Relaxed structures from a DFT study of Sn on Ga's site at the coherent twin boundary on (111) in GaAs (F-43m); a rotation twin

They can include metastable forms, forms that only their symmetry keeps from distorting, and reference structures, such as a clean host or a free molecule. Many lattices were held, and may come from another functional. Learned potentials proposed many of the starting structures, and made any amorphous part.

A periodic cell with the fault and a point defect at one site (120 As, 119 Ga and 1 Sn atoms, charge +1), relaxed in r2SCAN:
240
Lattice="12.0318 -6.9465 0 0 13.8931 0 0 0 32.7749" pbc="T T T"
As 6.015 -3.474 2.434
As 10.026 -3.473 2.434
As 0 0 2.434
As 4.011 0 2.434
As 8.021 0 2.432
As 2.005 3.473 2.434
As 6.016 3.473 2.434
As 10.026 3.472 2.434
As 0 6.946 2.434
As 4.011 6.946 2.432
As 8.021 6.946 2.434
As 2.005 10.419 2.434
Ga 8.021 -4.631 3.245
Ga 2.006 -1.158 3.244
Ga 6.017 -1.158 3.244
Ga 10.026 -1.157 3.245
Ga 0 2.316 3.244
Ga 4.011 2.316 3.245
Ga 8.021 2.314 3.244
Ga 2.006 5.79 3.244
Ga 6.015 5.789 3.245
Ga 10.027 5.788 3.244
Ga 0 9.261 3.245
Ga 4.011 9.261 3.244
As 8.021 -4.63 5.703
As 2.009 -1.159 5.703
As 6.021 -1.157 5.702
As 10.027 -1.156 5.702
As 0.002 2.318 5.703
As 4.014 2.317 5.703
As 8.022 2.313 5.702
As 2.009 5.791 5.702
As 6.015 5.79 5.702
As 10.027 5.788 5.703
As 0.002 9.26 5.703
As 4.013 9.259 5.702
Ga 10.027 -5.787 6.514
Ga 4.018 -2.318 6.513
Ga 8.024 -2.315 6.522
Ga 2.009 1.159 6.514
Ga 6.018 1.158 6.522
Ga 10.028 1.159 6.522
Ga 0.003 4.637 6.513
Ga 4.012 4.632 6.523
Ga 8.019 4.629 6.513
Ga 2.008 8.105 6.523
Ga 6.018 8.104 6.522
Ga 0.002 11.576 6.513
As 10.022 -5.784 8.992
As 4.027 -2.323 8.987
As 8.025 -2.314 8.997
As 2.016 1.163 8.992
As 6.02 1.157 8.997
As 10.028 1.158 8.997
As 0.003 4.646 8.988
As 4.014 4.633 8.998
As 8.011 4.624 8.987
As 2.009 8.104 8.997
As 6.018 8.104 8.997
As 0.003 11.569 8.991
Ga 8.016 -4.626 9.815
Ga 2.017 -1.162 9.761
Ga 6.022 -1.155 9.817
Ga 10.025 -1.156 9.817
Ga 0.003 2.325 9.762
Ga 4.022 2.32 9.815
Ga 8.025 2.312 9.817
Ga 2.012 5.79 9.818
Ga 6.015 5.792 9.817
Ga 10.021 5.784 9.762
Ga 0.003 9.253 9.815
Ga 4.013 9.258 9.817
As 2.125 -1.224 12.23
As 0.003 2.45 12.231
As 9.914 5.723 12.231
As 8.016 -4.626 12.273
As 6.032 -1.163 12.275
As 10.026 -1.143 12.275
As 4.021 2.321 12.273
As 8.012 2.307 12.275
As 2.01 5.804 12.276
As 6.005 5.785 12.275
As 0.002 9.254 12.273
As 4.024 9.254 12.275
Ga 6.014 -3.471 13.111
Ga 9.985 -3.44 13.119
Sn 0.003 0.001 13.103
Ga 4.064 0.022 13.119
Ga 8.023 0.001 13.108
Ga 10.022 3.419 13.119
Ga 2.052 3.507 13.119
Ga 6.022 3.476 13.111
Ga 0.002 6.942 13.111
Ga 4.012 6.947 13.108
Ga 7.973 6.968 13.119
Ga 2.014 10.366 13.119
As 6.018 -3.473 15.562
As 10.026 -3.463 15.566
As 4.022 -0.003 15.567
As 8.023 0 15.561
As 2.009 3.483 15.567
As 6.017 3.473 15.562
As 10.021 3.467 15.567
As 0.001 6.947 15.562
As 4.012 6.947 15.561
As 8.013 6.944 15.566
As 2.014 10.413 15.567
As 0 -0.001 15.703
Ga 9.982 -5.762 16.414
Ga 4.017 -2.319 16.393
Ga 8.015 -2.31 16.392
Ga 10.027 1.149 16.392
Ga 2.051 1.183 16.412
Ga 6.026 1.162 16.392
Ga 0.001 4.637 16.393
Ga 4.019 4.636 16.392
Ga 8.017 4.628 16.393
Ga 2.007 8.095 16.392
Ga 6.009 8.108 16.392
Ga 0.001 11.524 16.414
As 4.013 -2.317 18.841
As 8.021 -2.315 18.841
As 6.017 1.158 18.841
As 10.027 1.156 18.841
As 0 4.633 18.84
As 4.012 4.632 18.841
As 8.02 4.63 18.841
As 2.006 8.103 18.841
As 6.015 8.105 18.841
As 10.021 -5.785 18.856
As 2.011 1.161 18.855
As 0.001 11.571 18.857
Ga 8.013 -4.626 19.669
Ga 2.011 -1.161 19.664
Ga 6.016 -1.157 19.662
Ga 10.025 -1.158 19.662
Ga 0 2.321 19.664
Ga 4.019 2.32 19.669
Ga 8.022 2.314 19.662
Ga 2.007 5.789 19.662
Ga 6.015 5.79 19.662
Ga 10.022 5.786 19.664
Ga 0 9.252 19.669
Ga 4.01 9.261 19.662
As 8.018 -4.63 22.114
As 12.03 -4.63 22.111
As 2.005 -1.158 22.111
As 6.014 -1.157 22.11
As 10.025 -1.158 22.11
As 4.011 2.317 22.114
As 8.02 2.315 22.11
As 2.004 5.789 22.11
As 6.015 5.789 22.11
As 10.025 5.789 22.111
As -0.001 9.26 22.115
As 4.009 9.262 22.11
Ga 12.03 -6.947 22.934
Ga 6.012 -3.472 22.937
Ga 10.024 -3.472 22.935
Ga 4.01 0 22.935
Ga 8.019 0 22.934
Ga 12.03 -0.002 22.937
Ga 2.004 3.474 22.935
Ga 6.016 3.474 22.937
Ga 10.025 3.473 22.935
Ga 4.009 6.947 22.934
Ga 8.019 6.947 22.935
Ga 2.004 10.419 22.935
As 10.023 -3.474 25.399
As 4.007 -0.001 25.399
As 8.018 -0.001 25.398
As 12.029 -0.002 25.4
As 2.002 3.472 25.399
As 6.014 3.473 25.4
As 10.023 3.472 25.399
As 4.007 6.946 25.398
As 8.018 6.945 25.399
As 12.029 6.946 25.398
As 2.002 10.419 25.399
As 6.012 10.419 25.4
Ga 12.029 -4.632 26.217
Ga 6.013 -1.158 26.218
Ga 10.023 -1.158 26.218
Ga 4.008 2.315 26.217
Ga 8.019 2.315 26.218
Ga 12.029 2.315 26.217
Ga 2.003 5.788 26.218
Ga 6.013 5.788 26.218
Ga 10.024 5.788 26.217
Ga 4.007 9.261 26.218
Ga 8.018 9.261 26.217
Ga 2.002 12.735 26.218
As 12.028 -4.632 28.669
As 6.012 -1.159 28.669
As 10.022 -1.159 28.669
As 4.006 2.314 28.669
As 8.017 2.314 28.669
As 12.028 2.314 28.668
As 2.002 5.787 28.669
As 6.012 5.788 28.669
As 10.022 5.787 28.669
As 4.006 9.261 28.669
As 8.017 9.26 28.668
As 2.001 12.734 28.669
Ga 8.017 -2.317 29.483
Ga 12.028 -2.317 29.484
Ga 2.001 1.157 29.483
Ga 6.012 1.157 29.483
Ga 10.023 1.157 29.483
Ga 4.007 4.63 29.483
Ga 8.017 4.63 29.483
Ga 12.028 4.63 29.483
Ga 2.001 8.103 29.483
Ga 6.012 8.104 29.483
Ga 10.023 8.103 29.483
Ga 4.007 11.576 29.483
As 8.019 -2.317 31.938
As 12.029 -2.316 31.939
As 2.003 1.157 31.938
As 6.013 1.157 31.938
As 10.024 1.157 31.938
As 4.008 4.63 31.938
As 8.019 4.63 31.938
As 12.029 4.63 31.938
As 2.003 8.103 31.938
As 6.014 8.104 31.938
As 10.024 8.104 31.938
As 4.008 11.577 31.939
Ga 8.019 -0.001 32.75
Ga 10.024 -3.474 32.752
Ga 4.009 0 32.752
Ga 12.03 -0.001 32.752
Ga 2.003 3.473 32.752
Ga 6.014 3.473 32.752
Ga 10.024 3.473 32.751
Ga 4.008 6.946 32.75
Ga 8.019 6.946 32.752
Ga 12.03 6.946 32.751
Ga 2.003 10.419 32.752
Ga 6.014 10.419 32.751

A periodic cell with the fault and a point defect at one site (120 As, 119 Ga and 1 Sn atoms, charge +1), relaxed in r2SCAN:
240
Lattice="12.0318 -6.9465 0 0 13.8931 0 0 0 32.7749" pbc="T T T"
Ga 10.017 -3.421 0.005
Ga 4.059 -0.023 0.005
Ga 12.03 0.003 -0.003
Ga 9.981 3.438 0.005
Ga 2.011 3.526 0.005
Ga 6.01 3.469 -0.003
Ga 7.968 6.924 0.005
Ga 2.047 10.384 0.005
Ga 6.018 10.416 -0.003
As 8.019 -0.002 2.447
As 12.03 -0.003 2.449
As 6.016 3.472 2.449
As 4.009 6.945 2.447
As 6.013 10.419 2.449
As 10.017 -3.469 2.453
As 4.018 0.002 2.453
As 2.011 3.478 2.453
As 10.023 3.462 2.453
As 8.01 6.948 2.453
As 2.005 10.408 2.453
As 12.03 6.944 2.59
Ga 12.03 -4.58 3.299
Ga 6.023 -1.163 3.278
Ga 10.024 -1.15 3.278
Ga 4.016 2.318 3.278
Ga 8.013 2.308 3.278
Ga 12.031 2.306 3.278
Ga 2.005 5.796 3.278
Ga 6.006 5.784 3.278
Ga 9.98 5.761 3.299
Ga 4.017 9.255 3.278
Ga 8.014 9.264 3.278
Ga 2.05 12.707 3.299
As 8.019 -4.631 5.725
As 2.011 -1.162 5.74
As 6.017 -1.159 5.725
As 10.026 -1.158 5.725
As 0 2.321 5.74
As 4.012 2.316 5.725
As 8.02 2.314 5.725
As 2.005 5.789 5.725
As 6.015 5.788 5.725
As 10.02 5.784 5.74
As 0 9.259 5.725
As 4.011 9.26 5.725
Ga 10.022 -5.787 6.554
Ga 4.019 -2.321 6.56
Ga 8.022 -2.314 6.553
Ga 2.011 1.16 6.554
Ga 6.017 1.156 6.553
Ga 10.025 1.157 6.553
Ga 0 4.64 6.56
Ga 4.011 4.632 6.553
Ga 8.013 4.626 6.56
Ga 2.007 8.103 6.552
Ga 6.015 8.103 6.553
Ga 0 11.571 6.554
As 10.027 -5.788 9.016
As 4.014 -2.316 9.02
As 8.022 -2.315 9.015
As 2.007 1.159 9.016
As 6.017 1.158 9.015
As 10.027 1.158 9.015
As 0.001 4.634 9.02
As 4.012 4.632 9.015
As 8.02 4.63 9.02
As 2.007 8.105 9.015
As 6.017 8.105 9.015
As 0.001 11.577 9.016
Ga 8.021 -4.63 9.836
Ga 2.007 -1.158 9.836
Ga 6.018 -1.157 9.837
Ga 10.026 -1.156 9.837
Ga 0.001 2.317 9.836
Ga 4.012 2.316 9.836
Ga 8.022 2.314 9.837
Ga 2.007 5.79 9.837
Ga 6.015 5.79 9.837
Ga 10.027 5.789 9.836
Ga 0.001 9.262 9.836
Ga 4.012 9.261 9.837
As 8.023 -4.629 12.285
As 2.008 -1.156 12.285
As 6.019 -1.155 12.286
As 10.028 -1.156 12.286
As 0.002 2.317 12.285
As 4.013 2.318 12.285
As 8.024 2.317 12.286
As 2.008 5.791 12.286
As 6.018 5.791 12.286
As 10.029 5.791 12.285
As 0.002 9.264 12.285
As 4.013 9.263 12.286
Ga 6.018 -3.471 13.102
Ga 10.028 -3.471 13.101
Ga 0.002 0.002 13.102
Ga 4.013 0.002 13.101
Ga 8.023 0.002 13.103
Ga 2.007 3.475 13.101
Ga 6.018 3.475 13.102
Ga 10.029 3.475 13.101
Ga 0.002 6.948 13.102
Ga 4.013 6.948 13.103
Ga 8.023 6.948 13.101
Ga 2.007 10.422 13.101
As 6.019 -3.471 15.554
As 10.029 -3.471 15.554
As 0.003 0.003 15.555
As 4.013 0.003 15.554
As 8.024 0.003 15.555
As 2.008 3.476 15.554
As 6.019 3.476 15.554
As 10.029 3.476 15.554
As 0.003 6.949 15.554
As 4.013 6.949 15.555
As 8.024 6.949 15.554
As 2.008 10.423 15.554
Ga 10.029 -5.786 16.37
Ga 4.013 -2.313 16.369
Ga 8.023 -2.313 16.369
Ga 2.008 1.16 16.369
Ga 6.018 1.16 16.369
Ga 10.029 1.16 16.369
Ga 0.002 4.633 16.369
Ga 4.013 4.633 16.369
Ga 8.023 4.633 16.369
Ga 2.007 8.107 16.369
Ga 6.019 8.107 16.369
Ga 0.002 11.58 16.369
As 10.029 -5.787 18.825
As 4.012 -2.314 18.824
As 8.023 -2.314 18.824
As 2.007 1.16 18.825
As 6.018 1.16 18.824
As 10.029 1.16 18.824
As 0.002 4.633 18.824
As 4.012 4.633 18.824
As 8.023 4.633 18.824
As 2.007 8.107 18.824
As 6.018 8.106 18.824
As 0.002 11.579 18.825
Ga 8.022 -4.629 19.637
Ga 2.007 -1.156 19.637
Ga 6.018 -1.156 19.636
Ga 10.028 -1.156 19.636
Ga 0.002 2.317 19.637
Ga 4.012 2.317 19.637
Ga 8.023 2.317 19.636
Ga 2.007 5.791 19.636
Ga 6.017 5.79 19.636
Ga 10.028 5.79 19.637
Ga 0.002 9.263 19.637
Ga 4.012 9.263 19.636
As 8.021 -4.63 22.093
As 2.006 -1.157 22.093
As 6.017 -1.157 22.092
As 10.026 -1.157 22.092
As 0.001 2.316 22.094
As 4.011 2.316 22.093
As 8.022 2.315 22.092
As 2.007 5.79 22.092
As 6.016 5.79 22.092
As 10.027 5.789 22.093
As 0.001 9.262 22.093
As 4.011 9.262 22.092
Ga 6.015 -3.472 22.908
Ga 10.026 -3.472 22.91
Ga 0 0 22.91
Ga 4.011 0 22.91
Ga 8.021 0 22.912
Ga 2.006 3.474 22.91
Ga 6.017 3.474 22.908
Ga 10.026 3.473 22.91
Ga 0 6.945 22.908
Ga 4.011 6.947 22.912
Ga 8.02 6.947 22.909
Ga 2.006 10.42 22.91
As 6.011 -3.472 25.38
As 10.024 -3.472 25.383
As -0.001 -0.001 25.385
As 4.012 0 25.383
As 8.02 -0.001 25.385
As 2.006 3.474 25.383
As 6.019 3.475 25.38
As 10.025 3.471 25.383
As -0.001 6.942 25.38
As 4.01 6.946 25.385
As 8.019 6.947 25.383
As 2.005 10.417 25.383
Ga 8.016 -4.629 26.19
Ga 2.007 -1.159 26.191
Ga 6.016 -1.158 26.199
Ga 10.026 -1.158 26.199
Ga -0.001 2.317 26.191
Ga 4.015 2.318 26.19
Ga 8.02 2.315 26.199
Ga 2.005 5.789 26.199
Ga 6.015 5.788 26.199
Ga 10.024 5.787 26.191
Ga -0.001 9.256 26.19
Ga 4.01 9.261 26.199
As 4.022 2.321 28.648
As 12.03 2.298 28.648
As 8.006 9.268 28.648
As 12.03 -4.624 28.653
As 6.015 -1.159 28.659
As 10.023 -1.159 28.659
As 8.019 2.312 28.659
As 2.004 5.788 28.659
As 6.013 5.787 28.659
As 10.017 5.782 28.653
As 4.009 9.259 28.659
As 2.011 12.729 28.653
Ga 2.012 1.161 29.421
Ga 12.03 4.619 29.421
Ga 10.016 8.108 29.422
Ga 8.02 -2.313 29.476
Ga 12.03 -2.308 29.475
Ga 6.017 1.153 29.476
Ga 10.021 1.155 29.476
Ga 4.008 4.633 29.476
Ga 8.011 4.625 29.475
Ga 2.007 8.101 29.476
Ga 6.011 8.1 29.476
Ga 4.017 11.571 29.475
As 8.007 -2.308 31.936
As 12.029 -2.309 31.936
As 10.022 1.141 31.936
As 2.118 1.222 31.893
As 6.027 1.161 31.936
As 12.03 4.495 31.893
As 4.02 4.638 31.936
As 8.012 4.625 31.935
As 2.005 8.088 31.936
As 6 8.108 31.936
As 9.909 8.169 31.893
As 4.016 11.571 31.936
Ga 8.019 -0.002 32.769
Ga 4.009 6.945 32.769
Sn 12.03 6.944 32.765
